Relaxed structures: Pmmn Ag3Sn(001) on Im-3m Cs(100)

4 cells of Ag3Sn(001) on 3 of Cs(100), with [010] along [001]; the film is strained by +2.3% and −3.0% in the plane and +0.5% along its normal. The learned potential PET-MAD placed the film on the substrate, for up to three pairs of terminations. DFT then relaxed up to 6 Å on each side of the interface, with the rest of the substrate held and the rest of the film rigid, and the same atoms of each slab alone.

The interface (72 Ag, 12 Cs and 24 Sn atoms), relaxed in r2SCAN+rVV10:
108
Lattice="6.1606 0 0 0 18.4817 0 0 0 38.4" pbc="T T F"
Cs 3.081 3.079 6.877
Cs 3.081 9.239 6.877
Cs 3.081 15.4 6.877
Cs 0.001 6.155 9.955
Cs 0.001 12.316 9.955
Cs 0.001 18.476 9.955
Cs 3.031 9.447 13.201
Cs 3.033 15.182 13.174
Cs 0.615 3.143 15.146
Cs 6.148 12.37 15.345
Cs 6.101 7.524 15.372
Cs 6.096 17.238 15.361
Sn 3.14 5.484 17.24
Sn 3.123 10.069 17.213
Sn 3.123 14.702 17.212
Sn 3.141 0.814 17.257
Ag 0.064 0.876 18.017
Ag 0.065 5.415 18.019
Ag 0.05 10.055 17.973
Ag 0.047 14.712 17.97
Ag 4.549 3.149 18.461
Ag 1.723 7.766 18.536
Ag 1.723 12.385 18.52
Ag 4.527 12.385 18.532
Ag 1.721 17.004 18.533
Ag 1.746 3.148 18.561
Ag 4.533 7.765 18.556
Ag 4.534 17.004 18.554
Ag 4.56 0.841 20.235
Ag 4.56 5.45 20.237
Ag 1.693 10.082 20.229
Ag 4.573 10.084 20.235
Ag 1.693 14.69 20.226
Ag 4.572 14.688 20.234
Ag 1.693 0.825 20.261
Ag 1.693 5.465 20.264
Sn 0.044 3.145 21.018
Sn 0.05 7.771 21.024
Sn 0.052 12.386 21.014
Sn 0.05 17 21.024
Ag 3.142 3.145 21.169
Ag 3.131 7.775 21.184
Ag 3.128 12.386 21.18
Ag 3.131 16.997 21.182
Ag 0.052 0.835 22.913
Sn 3.133 0.835 22.89
Ag 0.052 5.456 22.913
Sn 3.133 5.456 22.89
Ag 0.052 10.076 22.913
Sn 3.133 10.076 22.89
Ag 0.052 14.696 22.913
Sn 3.133 14.696 22.89
Ag 1.592 3.145 23.758
Ag 4.671 3.146 23.759
Ag 1.592 7.765 23.758
Ag 4.671 7.767 23.759
Ag 1.592 12.386 23.758
Ag 4.671 12.387 23.759
Ag 1.592 17.006 23.758
Ag 4.671 17.008 23.759
Ag 1.591 0.836 25.456
Ag 4.673 0.834 25.455
Ag 1.591 5.456 25.456
Ag 4.673 5.455 25.455
Ag 1.591 10.077 25.456
Ag 4.673 10.075 25.455
Ag 1.591 14.697 25.456
Ag 4.673 14.695 25.455
Sn 0.051 3.144 26.325
Ag 3.132 3.145 26.3
Sn 0.051 7.765 26.325
Ag 3.132 7.766 26.3
Sn 0.051 12.385 26.325
Ag 3.132 12.386 26.3
Sn 0.051 17.006 26.325
Ag 3.132 17.006 26.3
Ag 0.051 0.834 28.119
Sn 3.129 0.836 28.067
Ag 0.051 5.455 28.119
Sn 3.129 5.456 28.067
Ag 0.051 10.075 28.119
Sn 3.129 10.076 28.067
Ag 0.051 14.696 28.119
Sn 3.129 14.697 28.067
Ag 1.556 3.147 28.915
Ag 4.701 3.146 28.912
Ag 1.556 7.767 28.915
Ag 4.701 7.766 28.912
Ag 1.556 12.388 28.915
Ag 4.701 12.387 28.912
Ag 1.556 17.008 28.915
Ag 4.701 17.007 28.912
Ag 1.552 0.839 30.677
Ag 4.712 0.84 30.672
Ag 1.552 5.459 30.677
Ag 4.712 5.46 30.672
Ag 1.552 10.079 30.677
Ag 4.712 10.08 30.672
Ag 1.552 14.7 30.677
Ag 4.712 14.701 30.672
Ag 3.133 3.148 31.301
Ag 3.133 7.768 31.301
Ag 3.133 12.389 31.301
Ag 3.133 17.009 31.301
Sn 0.047 3.153 31.549
Sn 0.047 7.773 31.549
Sn 0.047 12.394 31.549
Sn 0.047 17.014 31.549

The strained slab of Pmmn Ag3Sn(001) alone (72 Ag and 24 Sn atoms), relaxed in r2SCAN+rVV10:
96
Lattice="6.1606 0 0 0 18.4817 0 0 0 28" pbc="T T F"
Sn 3.136 0.837 7.077
Sn 3.135 5.458 7.077
Sn 3.134 10.079 7.078
Sn 3.136 14.699 7.079
Ag 0.056 0.839 7.317
Ag 0.056 5.458 7.316
Ag 0.057 10.078 7.316
Ag 0.055 14.699 7.317
Ag 1.649 3.148 7.921
Ag 4.621 3.148 7.919
Ag 1.649 7.768 7.923
Ag 4.622 7.769 7.919
Ag 1.649 12.389 7.921
Ag 4.623 12.389 7.919
Ag 1.649 17.009 7.921
Ag 4.623 17.01 7.921
Ag 1.635 0.837 9.687
Ag 4.636 0.838 9.686
Ag 1.635 5.457 9.688
Ag 4.636 5.457 9.685
Ag 1.635 10.078 9.688
Ag 4.636 10.078 9.685
Ag 1.636 14.698 9.687
Ag 4.636 14.698 9.687
Sn 0.055 3.147 10.469
Ag 3.136 3.147 10.495
Sn 0.055 7.767 10.469
Ag 3.136 7.767 10.495
Sn 0.055 12.387 10.469
Ag 3.136 12.387 10.494
Sn 0.056 17.008 10.469
Ag 3.136 17.008 10.494
Ag 0.056 0.835 12.308
Sn 3.137 0.835 12.284
Ag 0.056 5.456 12.308
Sn 3.137 5.456 12.284
Ag 0.056 10.076 12.308
Sn 3.137 10.076 12.284
Ag 0.056 14.697 12.308
Sn 3.137 14.697 12.284
Ag 1.596 3.145 13.152
Ag 4.675 3.146 13.153
Ag 1.596 7.765 13.152
Ag 4.675 7.767 13.153
Ag 1.596 12.386 13.152
Ag 4.675 12.387 13.153
Ag 1.596 17.006 13.152
Ag 4.675 17.008 13.153
Ag 4.677 0.834 14.85
Ag 4.677 5.455 14.85
Ag 4.677 10.075 14.85
Ag 4.677 14.695 14.85
Ag 1.595 0.836 14.85
Ag 1.595 5.456 14.85
Ag 1.595 10.077 14.85
Ag 1.595 14.697 14.85
Sn 0.056 3.145 15.719
Ag 3.136 3.145 15.694
Sn 0.056 7.765 15.719
Ag 3.136 7.766 15.694
Sn 0.056 12.385 15.719
Ag 3.136 12.386 15.694
Sn 0.056 17.006 15.719
Ag 3.136 17.006 15.694
Ag 0.055 0.835 17.513
Sn 3.133 0.836 17.461
Ag 0.055 5.455 17.513
Sn 3.133 5.456 17.461
Ag 0.055 10.075 17.513
Sn 3.133 10.077 17.461
Ag 0.055 14.696 17.513
Sn 3.133 14.697 17.461
Ag 1.56 3.147 18.309
Ag 4.705 3.146 18.306
Ag 1.56 7.767 18.309
Ag 4.705 7.767 18.306
Ag 1.56 12.388 18.309
Ag 4.705 12.387 18.306
Ag 1.56 17.008 18.309
Ag 4.705 17.007 18.306
Ag 1.556 0.839 20.071
Ag 4.716 0.84 20.066
Ag 1.556 5.459 20.071
Ag 4.716 5.46 20.066
Ag 1.556 10.079 20.071
Ag 4.716 10.081 20.066
Ag 1.556 14.7 20.071
Ag 4.716 14.701 20.066
Ag 3.137 3.148 20.695
Ag 3.137 7.768 20.695
Ag 3.137 12.389 20.695
Ag 3.137 17.009 20.695
Sn 0.051 3.153 20.943
Sn 0.051 7.773 20.943
Sn 0.051 12.394 20.943
Sn 0.051 17.014 20.943
